Relaxed structures: R-3m Y2C(0001) on P63/mmc V2AlC(0001)

12 cells of Y2C(0001) on 19 of V2AlC(0001), with [1-100] along [7-810]; the film is strained by +0.4% and +0.4% in the plane and +0.0% along its normal. The learned potential PET-MAD placed the film on the substrate, for up to three pairs of terminations. DFT then relaxed up to 6 Å on each side of the interface, with the rest of the substrate held and the rest of the film rigid, and the same atoms of each slab alone.

The interface (38 Al, 62 C, 76 V and 48 Y atoms), relaxed in r2SCAN+rVV10:
224
Lattice="-1.4399 -12.4696 0 10.0791 -7.4818 0 0 0 35.84" pbc="T T F"
Al 8.641 -18.285 6.614
Al 4.321 -15.791 6.614
Al 7.201 -15.791 6.614
Al 0.001 -13.297 6.614
Al 2.881 -13.297 6.614
Al 5.761 -13.297 6.614
Al 8.641 -13.297 6.614
Al 1.441 -10.803 6.614
Al 4.321 -10.803 6.614
Al 7.201 -10.803 6.614
Al 0.001 -8.309 6.614
Al 2.881 -8.309 6.614
Al 5.761 -8.309 6.614
Al 8.641 -8.309 6.614
Al 1.441 -5.815 6.614
Al 4.321 -5.815 6.614
Al 7.201 -5.815 6.614
Al 0.001 -3.321 6.614
Al 2.881 -3.321 6.614
V 5.76 -16.624 8.819
V 8.64 -16.624 8.819
V 1.441 -14.13 8.819
V 4.32 -14.13 8.819
V 7.2 -14.13 8.819
V 0.001 -11.636 8.819
V 2.881 -11.636 8.819
V 5.76 -11.636 8.819
V 8.64 -11.636 8.819
V 1.441 -9.143 8.819
V 4.32 -9.143 8.819
V 7.2 -9.143 8.819
V 0.001 -6.649 8.819
V 2.881 -6.649 8.819
V 5.76 -6.649 8.819
V 8.64 -6.649 8.819
V 1.441 -4.155 8.819
V 4.32 -4.155 8.819
V 0.001 -1.661 8.819
C 7.199 -17.454 9.942
C 2.88 -14.96 9.942
C 5.76 -14.96 9.942
C 8.639 -14.96 9.942
C -1.44 -12.466 9.942
C 1.44 -12.466 9.942
C 4.32 -12.466 9.942
C 7.199 -12.466 9.942
C 0 -9.972 9.942
C 2.88 -9.972 9.942
C 5.76 -9.972 9.942
C 8.639 -9.972 9.942
C 1.44 -7.478 9.942
C 4.32 -7.478 9.942
C 7.199 -7.478 9.942
C 0 -4.984 9.942
C 2.88 -4.984 9.942
C 5.76 -4.984 9.942
C 1.44 -2.49 9.942
V 8.64 -18.286 11.074
V 4.32 -15.792 11.074
V 7.2 -15.792 11.074
V 0 -13.298 11.074
V 2.88 -13.298 11.074
V 5.76 -13.298 11.074
V 8.64 -13.298 11.074
V 1.44 -10.804 11.074
V 4.32 -10.804 11.074
V 7.2 -10.804 11.074
V 0 -8.31 11.074
V 2.88 -8.31 11.074
V 5.76 -8.31 11.074
V 8.64 -8.31 11.074
V 1.44 -5.817 11.074
V 4.32 -5.816 11.074
V 7.2 -5.816 11.074
V 0 -3.323 11.074
V 2.88 -3.323 11.074
Al 5.76 -16.626 13.223
Al 8.639 -16.626 13.223
Al 1.44 -14.132 13.223
Al 4.32 -14.132 13.223
Al 7.199 -14.132 13.223
Al 0 -11.638 13.223
Al 2.88 -11.638 13.223
Al 5.76 -11.638 13.223
Al 8.639 -11.638 13.223
Al 1.44 -9.144 13.223
Al 4.32 -9.144 13.223
Al 7.199 -9.144 13.223
Al 0 -6.651 13.223
Al 2.88 -6.651 13.223
Al 5.76 -6.651 13.223
Al 8.639 -6.651 13.223
Al 1.44 -4.157 13.223
Al 4.32 -4.157 13.223
Al 0 -1.663 13.223
V 1.441 -5.821 15.339
V 8.639 -18.297 15.387
V 4.322 -15.783 15.394
V 7.19 -15.808 15.392
V -0.002 -13.288 15.389
V 2.884 -13.289 15.403
V 5.75 -13.307 15.404
V 8.623 -13.315 15.365
V 1.452 -10.815 15.389
V 4.332 -10.816 15.402
V 7.19 -10.814 15.393
V 0 -8.332 15.36
V 2.9 -8.324 15.363
V 5.775 -8.319 15.391
V 8.635 -8.311 15.389
V 4.336 -5.813 15.363
V 7.205 -5.818 15.39
V -0.014 -3.319 15.362
V 2.879 -3.307 15.365
C 7.203 -17.456 16.535
C 2.867 -14.951 16.525
C 5.756 -14.959 16.548
C 8.651 -14.974 16.495
C 1.446 -12.469 16.545
C 7.195 -12.487 16.527
C 0.022 -9.978 16.512
C 2.896 -9.973 16.523
C 5.756 -9.982 16.548
C 8.628 -9.995 16.515
C 1.453 -7.481 16.462
C 4.319 -7.469 16.496
C 7.194 -7.48 16.536
C -0.004 -5.004 16.463
C 2.869 -4.979 16.462
C 5.747 -4.969 16.516
C 1.427 -2.5 16.494
C 0.001 -0.007 16.532
C 4.319 -12.47 16.561
V 5.742 -16.626 17.628
V 8.675 -16.623 17.598
V 1.401 -14.153 17.616
V 7.235 -14.156 17.619
V 8.659 -11.687 17.589
V 0.006 -11.629 17.623
V 7.205 -9.159 17.626
V 1.468 -9.107 17.588
V 4.317 -9.102 17.618
V 0.031 -6.66 17.556
V 8.64 -6.654 17.618
V 2.865 -6.617 17.554
V 5.732 -6.621 17.6
V 1.414 -4.182 17.556
V 4.264 -4.148 17.588
V -0.013 -1.7 17.596
V 4.3 -14.139 17.654
V 5.774 -11.651 17.654
V 2.88 -11.619 17.652
Y 7.433 -17.04 20.439
Y 6.72 -7.487 20.439
Y 0.243 -0.414 20.439
Y 5.998 -13.719 20.464
Y 2.401 -13.303 20.465
Y 8.162 -10.81 20.461
Y 4.563 -10.394 20.464
Y 0.96 -9.975 20.461
Y 3.118 -7.072 20.478
Y -0.48 -6.649 20.479
Y 5.278 -4.16 20.46
Y 1.683 -3.747 20.48
C 7.7 -14.959 21.838
C 4.087 -14.543 21.834
C 6.23 -11.637 21.835
C 2.64 -11.234 21.833
C -0.949 -10.82 21.83
C 8.381 -8.736 21.831
C 4.782 -8.301 21.838
C 6.96 -5.387 21.832
C 1.914 -1.685 21.835
C 1.206 -7.901 21.856
C 3.355 -4.984 21.855
C -0.245 -4.581 21.856
Y 5.765 -15.8 23.146
Y 4.318 -12.472 23.15
Y 0.712 -12.06 23.145
Y 6.477 -9.555 23.145
Y -0.721 -8.738 23.149
Y 8.638 -6.652 23.136
Y -0.007 -2.492 23.149
Y 7.918 -12.886 23.154
Y 2.877 -9.148 23.153
Y 5.046 -6.234 23.15
Y 1.44 -5.822 23.162
Y 3.6 -2.913 23.153
Y 7.707 -14.954 26.528
Y 4.108 -14.539 26.528
Y 6.268 -11.629 26.528
Y 2.668 -11.214 26.528
Y -0.932 -10.798 26.528
Y 8.427 -8.72 26.528
Y 4.828 -8.304 26.528
Y 1.228 -7.888 26.528
Y 6.988 -5.394 26.528
Y 3.388 -4.979 26.528
Y -0.212 -4.563 26.528
Y 1.948 -1.653 26.528
C 5.784 -15.787 27.912
C 7.944 -12.877 27.912
C 4.344 -12.461 27.912
C 0.744 -12.046 27.912
C 6.504 -9.552 27.912
C 2.904 -9.136 27.912
C -0.696 -8.721 27.912
C 8.664 -6.642 27.912
C 5.064 -6.227 27.912
C 1.464 -5.811 27.912
C 3.624 -2.901 27.912
C 0.024 -2.486 27.912
Y 7.466 -17.032 29.198
Y 6.026 -13.707 29.198
Y 2.427 -13.291 29.198
Y 8.186 -10.797 29.198
Y 4.587 -10.382 29.198
Y 0.987 -9.966 29.198
Y 6.746 -7.472 29.198
Y 3.147 -7.056 29.198
Y -0.453 -6.641 29.198
Y 5.307 -4.147 29.198
Y 1.707 -3.731 29.198
Y 0.267 -0.406 29.198

The strained slab of R-3m Y2C(0001) alone (24 C and 48 Y atoms), relaxed in r2SCAN+rVV10:
72
Lattice="-1.4399 -12.4696 0 10.0791 -7.4818 0 0 0 22.4" pbc="T T F"
Y 7.415 -17.052 6.917
Y 5.975 -13.727 6.916
Y 2.375 -13.312 6.916
Y 8.135 -10.818 6.917
Y 4.535 -10.402 6.916
Y 0.936 -9.986 6.917
Y 6.695 -7.492 6.916
Y 3.095 -7.077 6.916
Y -0.504 -6.661 6.917
Y 5.255 -4.167 6.916
Y 1.655 -3.751 6.916
Y 0.215 -0.426 6.917
C 7.655 -14.974 8.122
C 4.055 -14.559 8.122
C 6.215 -11.649 8.122
C 2.615 -11.233 8.122
C -0.984 -10.818 8.122
C 8.375 -8.739 8.123
C 4.775 -8.324 8.122
C 1.175 -7.908 8.122
C 6.935 -5.414 8.122
C 3.335 -4.998 8.122
C -0.265 -4.583 8.122
C 1.895 -1.673 8.122
Y 5.734 -15.806 9.579
Y 7.894 -12.896 9.579
Y 4.294 -12.481 9.579
Y 0.695 -12.065 9.579
Y 6.454 -9.571 9.579
Y 2.854 -9.156 9.579
Y -0.745 -8.74 9.579
Y 8.614 -6.662 9.579
Y 5.014 -6.246 9.579
Y 1.415 -5.83 9.579
Y 3.574 -2.921 9.579
Y -0.025 -2.505 9.579
Y 7.658 -14.975 12.883
Y 4.059 -14.56 12.883
Y 6.218 -11.65 12.883
Y 2.619 -11.234 12.883
Y -0.981 -10.819 12.883
Y 8.378 -8.741 12.883
Y 4.778 -8.325 12.883
Y 1.179 -7.909 12.883
Y 6.938 -5.415 12.883
Y 3.338 -5 12.883
Y -0.261 -4.584 12.883
Y 1.899 -1.674 12.883
C 5.734 -15.807 14.268
C 7.894 -12.898 14.268
C 4.295 -12.482 14.268
C 0.695 -12.067 14.268
C 6.454 -9.573 14.268
C 2.855 -9.157 14.268
C -0.745 -8.741 14.268
C 8.614 -6.663 14.268
C 5.015 -6.247 14.268
C 1.415 -5.832 14.268
C 3.575 -2.922 14.268
C -0.025 -2.507 14.268
Y 7.417 -17.053 15.553
Y 5.977 -13.728 15.553
Y 2.377 -13.312 15.553
Y 8.137 -10.818 15.553
Y 4.537 -10.403 15.553
Y 0.938 -9.987 15.553
Y 6.697 -7.493 15.553
Y 3.097 -7.077 15.553
Y -0.502 -6.662 15.553
Y 5.257 -4.168 15.553
Y 1.657 -3.752 15.553
Y 0.218 -0.427 15.553

The interface (38 Al, 62 C, 76 V and 48 Y atoms), relaxed in r2SCAN+rVV10:
224
Lattice="-1.4399 -12.4696 0 10.0791 -7.4818 0 0 0 35.84" pbc="T T F"
V 8.638 -18.29 6.692
V 4.318 -15.796 6.692
V 7.198 -15.796 6.692
V -0.001 -13.302 6.692
V 2.879 -13.302 6.692
V 5.758 -13.302 6.692
V 8.638 -13.302 6.692
V 1.439 -10.809 6.692
V 4.318 -10.809 6.692
V 7.198 -10.809 6.692
V -0.001 -8.315 6.692
V 2.879 -8.315 6.692
V 5.758 -8.315 6.692
V 8.638 -8.315 6.692
V 1.439 -5.821 6.692
V 4.318 -5.821 6.692
V 7.198 -5.821 6.692
V -0.001 -3.327 6.692
V 2.879 -3.327 6.692
C 7.2 -17.458 7.756
C 2.88 -14.964 7.756
C 5.76 -14.964 7.756
C 8.639 -14.964 7.756
C 1.44 -12.47 7.756
C 4.32 -12.47 7.756
C 7.2 -12.47 7.756
C 0 -9.976 7.756
C 2.88 -9.976 7.756
C 5.76 -9.976 7.756
C 8.639 -9.976 7.756
C 1.44 -7.482 7.756
C 4.32 -7.482 7.756
C 7.2 -7.482 7.756
C 0 -4.989 7.756
C 2.88 -4.989 7.756
C 5.76 -4.989 7.756
C 1.44 -2.495 7.756
C 0 -0.001 7.756
V 5.762 -16.627 8.891
V 8.641 -16.627 8.891
V 1.442 -14.133 8.891
V 4.322 -14.133 8.891
V 7.202 -14.133 8.891
V 0.002 -11.639 8.891
V 2.882 -11.639 8.891
V 5.762 -11.639 8.891
V 8.642 -11.639 8.891
V 1.442 -9.145 8.891
V 4.322 -9.145 8.891
V 7.202 -9.145 8.891
V 0.002 -6.651 8.891
V 2.882 -6.651 8.891
V 5.762 -6.651 8.891
V 8.642 -6.651 8.891
V 1.442 -4.157 8.891
V 4.322 -4.157 8.891
V 0.002 -1.663 8.891
Al 8.639 -18.289 11.042
Al 4.32 -15.795 11.042
Al 7.199 -15.795 11.042
Al 0 -13.301 11.042
Al 2.88 -13.301 11.042
Al 5.76 -13.301 11.042
Al 8.639 -13.301 11.042
Al 1.44 -10.807 11.042
Al 4.32 -10.807 11.042
Al 7.199 -10.807 11.042
Al 0 -8.313 11.042
Al 2.88 -8.313 11.042
Al 5.76 -8.313 11.042
Al 8.639 -8.313 11.042
Al 1.44 -5.819 11.042
Al 4.32 -5.819 11.042
Al 7.199 -5.819 11.042
Al 0 -3.325 11.042
Al 2.88 -3.325 11.042
V 2.879 -11.638 13.122
V 5.763 -16.644 13.234
V 8.61 -16.625 13.212
V 1.435 -14.162 13.156
V 4.338 -14.158 13.161
V 7.209 -14.139 13.202
V -0.031 -11.644 13.164
V 5.786 -11.628 13.158
V 8.652 -11.633 13.208
V 1.418 -9.126 13.162
V 4.33 -9.115 13.166
V 7.215 -9.122 13.212
V -0.011 -6.644 13.21
V 2.88 -6.641 13.206
V 5.769 -6.642 13.237
V 8.623 -6.649 13.235
V 1.439 -4.172 13.208
V 4.331 -4.186 13.209
V -0.01 -1.67 13.201
C 1.435 -12.482 14.234
C 4.331 -12.466 14.234
C 2.87 -9.967 14.239
C 2.895 -14.984 14.287
C 5.776 -14.968 14.338
C 7.21 -12.46 14.316
C -0.024 -9.979 14.292
C 5.767 -9.954 14.293
C 1.426 -7.478 14.322
C 4.314 -7.467 14.346
C 10.067 -7.496 14.341
C 1.442 -2.51 14.316
C 7.195 -17.462 14.395
C 8.636 -14.96 14.353
C 8.644 -9.976 14.353
C 7.198 -7.478 14.398
C 0 -4.99 14.352
C 2.879 -4.995 14.354
C 5.765 -4.992 14.394
V 2.89 -13.3 15.321
V 1.433 -10.821 15.326
V 4.31 -10.798 15.327
V 0.021 -13.31 15.392
V 5.753 -13.277 15.389
V 7.185 -10.796 15.436
V -0.005 -8.33 15.438
V 2.861 -8.33 15.401
V 2.897 -3.321 15.432
V 8.654 -18.311 15.471
V 4.331 -15.771 15.466
V 7.214 -15.78 15.504
V 8.636 -13.288 15.462
V 5.733 -8.317 15.476
V 8.642 -8.333 15.51
V 1.43 -5.827 15.468
V 4.304 -5.812 15.511
V 0.012 -3.33 15.464
V 7.202 -5.818 15.553
Al 2.872 -11.648 17.312
Al 1.62 -14.075 17.488
Al 4.338 -13.951 17.515
Al 0.141 -11.763 17.527
Al 5.608 -11.515 17.499
Al 1.396 -9.343 17.507
Al 4.142 -9.223 17.538
Al 8.689 -16.772 17.688
Al 7.111 -13.984 17.658
Al 8.571 -11.498 17.698
Al 7.045 -9.124 17.693
Al -0.08 -6.776 17.705
Al 2.811 -6.788 17.665
Al 1.605 -4.154 17.7
Al 4.428 -4.031 17.686
Al 0.164 -1.671 17.654
Al 5.827 -16.53 17.759
Al 8.689 -6.756 17.766
Al 5.66 -6.634 17.765
Y 2.895 -11.605 20.314
Y 7.915 -15.354 20.383
Y 4.368 -14.998 20.377
Y 6.547 -12.007 20.36
Y -0.774 -11.189 20.381
Y 8.663 -9.095 20.387
Y 5.091 -8.643 20.384
Y 1.419 -8.25 20.361
Y 7.216 -5.793 20.43
Y 3.63 -5.398 20.386
Y 0.017 -4.961 20.367
Y 2.163 -2.104 20.36
C 4.576 -12.854 21.688
C 0.975 -12.446 21.69
C 3.129 -9.532 21.697
C 6.011 -16.188 21.806
C 8.167 -13.264 21.772
C 6.741 -9.931 21.762
C -0.484 -9.12 21.761
C 8.891 -7.034 21.81
C 5.3 -6.623 21.812
C 1.691 -6.218 21.775
C 3.866 -3.311 21.758
C 0.267 -2.879 21.773
Y 6.249 -14.089 23.049
Y 2.658 -13.682 23.004
Y 4.81 -10.783 23.008
Y 1.221 -10.366 23.009
Y 7.701 -17.419 23.093
Y 8.425 -11.192 23.055
Y 6.981 -7.878 23.096
Y 3.367 -7.466 23.055
Y -0.23 -7.033 23.053
Y 5.527 -4.542 23.092
Y 1.936 -4.136 23.054
Y 0.513 -0.804 23.052
Y 6.038 -16.172 26.445
Y 8.198 -13.263 26.445
Y 4.598 -12.847 26.445
Y 0.999 -12.432 26.445
Y 6.758 -9.938 26.445
Y 3.158 -9.522 26.445
Y -0.441 -9.106 26.445
Y 8.918 -7.028 26.445
Y 5.318 -6.612 26.445
Y 1.718 -6.197 26.445
Y 3.878 -3.287 26.445
Y 0.279 -2.871 26.445
C 7.714 -17.42 27.83
C 6.274 -14.095 27.83
C 2.675 -13.679 27.83
C 8.434 -11.185 27.83
C 4.834 -10.77 27.83
C 1.235 -10.354 27.83
C 6.994 -7.86 27.83
C 3.395 -7.444 27.83
C -0.205 -7.029 27.83
C 5.554 -4.535 27.83
C 1.955 -4.119 27.83
C 0.515 -0.794 27.83
Y 7.957 -15.34 29.115
Y 4.357 -14.925 29.115
Y 6.517 -12.015 29.115
Y 2.917 -11.6 29.115
Y -0.682 -11.184 29.115
Y 8.677 -9.106 29.115
Y 5.077 -8.69 29.115
Y 1.477 -8.274 29.115
Y 7.237 -5.78 29.115
Y 3.637 -5.365 29.115
Y 0.038 -4.949 29.115
Y 2.197 -2.039 29.115
